Relaxed structures: Pnma NiSi(011) on Fm-3m Cu(100)

2 cells of NiSi(011) on 10 of Cu(100), with [100] along [011]; the film is strained by −1.2% and −2.7% in the plane and +1.7% along its normal. The learned potential PET-MAD placed the film on the substrate, for up to three pairs of terminations. DFT then relaxed up to 6 Å on each side of the interface, with the rest of the substrate held and the rest of the film rigid, and the same atoms of each slab alone.

The interface (70 Cu, 40 Ni and 40 Si atoms), relaxed in r2SCAN+rVV10:
150
Lattice="5.0479 0 0 0 12.6197 0 0 0 40.32" pbc="T T F"
Cu 0 2.523 7.384
Cu 2.524 2.523 7.384
Cu 0 5.047 7.384
Cu 2.524 5.047 7.384
Cu 0 7.571 7.384
Cu 2.524 7.571 7.384
Cu 0 10.095 7.384
Cu 2.524 10.095 7.384
Cu 0 12.618 7.384
Cu 2.524 12.618 7.384
Cu 1.261 1.261 9.102
Cu 3.785 1.261 9.102
Cu 1.261 3.784 9.102
Cu 3.785 3.784 9.102
Cu 1.261 6.308 9.102
Cu 3.785 6.308 9.102
Cu 1.261 8.832 9.102
Cu 3.785 8.832 9.102
Cu 1.261 11.356 9.102
Cu 3.785 11.356 9.102
Cu 0.001 0.001 10.88
Cu 2.525 0.001 10.88
Cu 0.001 2.525 10.88
Cu 2.525 2.525 10.88
Cu 0.001 5.049 10.88
Cu 2.525 5.049 10.88
Cu 0.001 7.573 10.88
Cu 2.525 7.573 10.88
Cu 0.001 10.097 10.88
Cu 2.525 10.097 10.88
Cu 1.262 1.262 12.634
Cu 3.786 1.262 12.634
Cu 1.262 3.786 12.634
Cu 3.786 3.786 12.634
Cu 1.262 6.31 12.634
Cu 3.786 6.31 12.634
Cu 1.262 8.834 12.634
Cu 3.786 8.834 12.634
Cu 1.262 11.358 12.634
Cu 3.786 11.358 12.634
Cu 2.534 2.502 14.378
Cu 5.044 2.5 14.38
Cu 2.534 5.059 14.372
Cu 5.046 5.066 14.367
Cu 2.513 7.603 14.401
Cu 5.028 7.599 14.409
Cu 2.531 10.097 14.437
Cu 5.041 10.101 14.432
Cu 0.007 12.598 14.42
Cu 2.542 12.599 14.417
Cu 1.272 3.791 16.049
Cu 3.812 3.782 16.121
Cu 1.263 6.338 16.128
Cu 3.768 6.31 16.138
Cu 1.263 1.249 16.153
Cu 3.783 1.262 16.192
Cu 1.209 8.846 16.228
Cu 1.312 11.344 16.233
Cu 3.743 8.825 16.252
Cu 3.828 11.357 16.253
Cu 2.381 2.641 17.791
Cu 0.189 4.96 17.799
Cu 0.122 0.027 17.914
Cu 5.004 2.506 18.049
Cu 2.629 5.08 17.956
Cu 4.869 7.427 18.026
Cu 2.274 7.539 18.014
Cu 2.555 10.168 18.032
Cu 2.573 0.136 18.155
Cu 0.084 9.985 18.15
Si 3.455 8.631 19.635
Si 4.149 11.61 19.641
Si 3.361 2.146 19.707
Si 4.189 5.464 19.694
Ni 0.075 0.964 20.393
Ni 2.47 4.135 20.387
Ni 0.052 7.349 20.538
Ni 4.987 3.528 20.631
Ni 2.46 10.476 20.551
Ni 2.566 6.712 20.652
Ni 2.597 0.342 20.777
Ni 5 9.841 20.804
Si 1.606 2.276 21.494
Si 0.907 5.414 21.491
Si 1.674 8.583 21.537
Si 0.866 11.762 21.531
Si 3.458 3.902 22.405
Si 4.146 0.756 22.45
Si 4.099 7.041 22.48
Si 3.447 10.201 22.525
Ni 0.052 2.64 23.291
Ni 2.461 5.773 23.281
Ni 0.06 8.922 23.297
Ni 2.48 12.1 23.302
Ni 2.575 2.073 23.62
Ni 4.995 5.209 23.635
Ni 2.571 8.362 23.674
Ni 5.008 11.537 23.655
Si 1.631 3.954 24.45
Si 0.903 0.814 24.453
Si 0.894 7.095 24.462
Si 1.626 10.267 24.463
Si 4.147 2.476 25.383
Si 3.429 5.633 25.382
Si 4.147 8.786 25.383
Si 3.429 11.942 25.382
Ni 2.476 1.211 26.2
Ni 0.05 4.365 26.199
Ni 2.476 7.521 26.2
Ni 0.05 10.675 26.199
Ni 5.003 0.638 26.555
Ni 2.574 3.796 26.552
Ni 5.003 6.948 26.555
Ni 2.574 10.105 26.552
Si 0.902 2.53 27.37
Si 1.626 5.683 27.37
Si 0.902 8.839 27.37
Si 1.626 11.993 27.37
Si 3.424 1.053 28.276
Si 4.151 4.208 28.276
Si 3.424 7.363 28.276
Si 4.151 10.518 28.276
Ni 2.483 2.945 29.092
Ni 0.043 6.099 29.092
Ni 2.483 9.255 29.092
Ni 0.043 12.409 29.092
Ni 4.991 2.374 29.431
Ni 2.584 5.531 29.43
Ni 4.991 8.684 29.431
Ni 2.584 11.841 29.43
Si 0.915 4.261 30.25
Si 0.915 10.571 30.25
Si 1.611 1.105 30.25
Si 1.611 7.415 30.25
Si 3.429 2.739 31.225
Si 4.144 5.892 31.226
Si 3.429 9.049 31.225
Si 4.144 12.202 31.226
Ni 0.081 1.484 31.975
Ni 2.443 4.639 31.973
Ni 0.081 7.794 31.975
Ni 2.443 10.949 31.973
Ni 2.554 0.858 32.273
Ni 5.02 4.012 32.276
Ni 2.554 7.168 32.273
Ni 5.02 10.322 32.276
Si 1.688 2.776 33.022
Si 0.839 5.931 33.02
Si 1.688 9.085 33.022
Si 0.839 12.241 33.02

The strained slab of Pnma NiSi(011) alone (40 Ni and 40 Si atoms), relaxed in r2SCAN+rVV10:
80
Lattice="5.0479 0 0 0 12.6197 0 0 0 26.88" pbc="T T F"
Si 3.364 2.348 6.729
Si 4.221 5.503 6.729
Si 3.364 8.658 6.729
Si 4.221 11.812 6.729
Ni 0.024 1.109 7.547
Ni 2.514 4.264 7.548
Ni 0.024 7.419 7.547
Ni 2.514 10.574 7.548
Ni 2.604 0.475 7.793
Ni 4.982 3.63 7.793
Ni 2.604 6.785 7.793
Ni 4.982 9.94 7.793
Si 1.632 2.373 8.559
Si 0.905 5.528 8.558
Si 1.632 8.683 8.559
Si 0.905 11.838 8.558
Si 4.122 0.79 9.54
Si 3.464 3.945 9.54
Si 4.122 7.1 9.54
Si 3.464 10.255 9.54
Ni 0.061 2.671 10.359
Ni 2.476 5.826 10.358
Ni 0.061 8.981 10.359
Ni 2.476 12.136 10.358
Ni 2.573 2.11 10.706
Ni 5.013 5.265 10.706
Ni 2.573 8.42 10.706
Ni 5.013 11.575 10.706
Si 0.905 0.847 11.519
Si 1.633 4.003 11.518
Si 0.905 7.157 11.519
Si 1.633 10.312 11.518
Si 4.152 2.504 12.445
Si 3.434 5.66 12.444
Si 4.152 8.814 12.445
Si 3.434 11.97 12.444
Ni 2.482 1.239 13.262
Ni 0.055 4.393 13.261
Ni 2.482 7.548 13.262
Ni 0.055 10.702 13.261
Ni 5.008 0.666 13.617
Ni 2.579 3.823 13.614
Ni 5.008 6.976 13.617
Ni 2.579 10.133 13.614
Si 0.907 2.558 14.432
Si 1.632 5.711 14.432
Si 0.907 8.867 14.432
Si 1.632 12.021 14.432
Si 3.429 1.081 15.338
Si 4.156 4.236 15.338
Si 3.429 7.391 15.338
Si 4.156 10.545 15.338
Ni 2.489 2.973 16.154
Ni 0.049 6.127 16.154
Ni 2.489 9.283 16.154
Ni 0.049 12.437 16.154
Ni 4.997 2.402 16.493
Ni 2.589 5.559 16.492
Ni 4.997 8.712 16.493
Ni 2.589 11.869 16.492
Si 1.616 1.133 17.312
Si 0.92 4.289 17.312
Si 1.616 7.443 17.312
Si 0.92 10.598 17.312
Si 3.435 2.767 18.287
Si 4.149 5.92 18.288
Si 3.435 9.076 18.287
Si 4.149 12.229 18.288
Ni 0.086 1.512 19.037
Ni 2.448 4.667 19.035
Ni 0.086 7.822 19.037
Ni 2.448 10.976 19.035
Ni 2.559 0.886 19.335
Ni 5.025 4.04 19.338
Ni 2.559 7.195 19.335
Ni 5.025 10.349 19.338
Si 1.693 2.804 20.084
Si 0.844 5.959 20.082
Si 1.693 9.113 20.084
Si 0.844 12.269 20.082
